Crystal record: CrZrN2Cl (F222)

This crystal was modelled from VZrN2Cl (I-4m2; itself a randomly generated crystal) by replacing V by Cr.

Method
The DFT code relaxed the cell in PBEsol, with the DFT code's soft PAW datasets, plane waves to 420 eV, Gaussian smearing of 0.1 eV. A copy was also relaxed with the machine-learned potential SevenNet-l3i5.

Computing times, on virtual CPUs of a shared Intel Xeon (Granite Rapids) server
Method | k-points | One run
PBEsol | 6×6×6 | 2.5 min on 2 CPUs
SevenNet-l3i5 | n/a | under 1 s on 1 CPU
One run is the wall time to compute the 10-atom cell from scratch, at fixed geometry with those k-points, plus any analysis of its bands, orbitals and charges, which differs between methods.

The relaxed crystal lies within 0.1 Å of the higher symmetry I-4m2. In a test of crystals so near a higher symmetry, about one in twenty had stopped over 1 meV per atom short of its minimum. The density of states is a broadened average over interpolated bands, and can be 20% or more from the value at the Fermi level itself. Bulk CrZrN2Cl was computed with one antiparallel order, which can lower its symmetry. At its relaxed geometry under PBEsol, the parallel order ends within 15 meV per magnetic atom, so the true order is left open.

Structure
data_CrZrN2Cl
_symmetry_space_group_name_H-M 'F222'
_symmetry_Int_Tables_number 22
_cell_length_a 5.021
_cell_length_b 5.087
_cell_length_c 11.67
_cell_angle_alpha 90
_cell_angle_beta 90
_cell_angle_gamma 90
loop_
_atom_site_label
_atom_site_fract_x
_atom_site_fract_y
_atom_site_fract_z
N1 0 0 0.3403
Cl1 0 0 0
Cr1 0 0 0.5
Zr1 0.25 0.25 0.25

Properties
Method | Formation energy (eV/atom) | Volume per atom (Å³) | Density of states within 0.4 eV of E_F (states/eV per atom)
PBEsol | −0.763 | 14.90 | 0.51
SevenNet-l3i5 | −0.696 | 15.13 | n/a

It has no band gap in PBEsol, and the states at the Fermi level are mainly Cr d and N p.

Stability
At 0 K, SevenNet-l3i5 finds it unstable, with imaginary vibration at the zone centre (down to 178i cm⁻¹).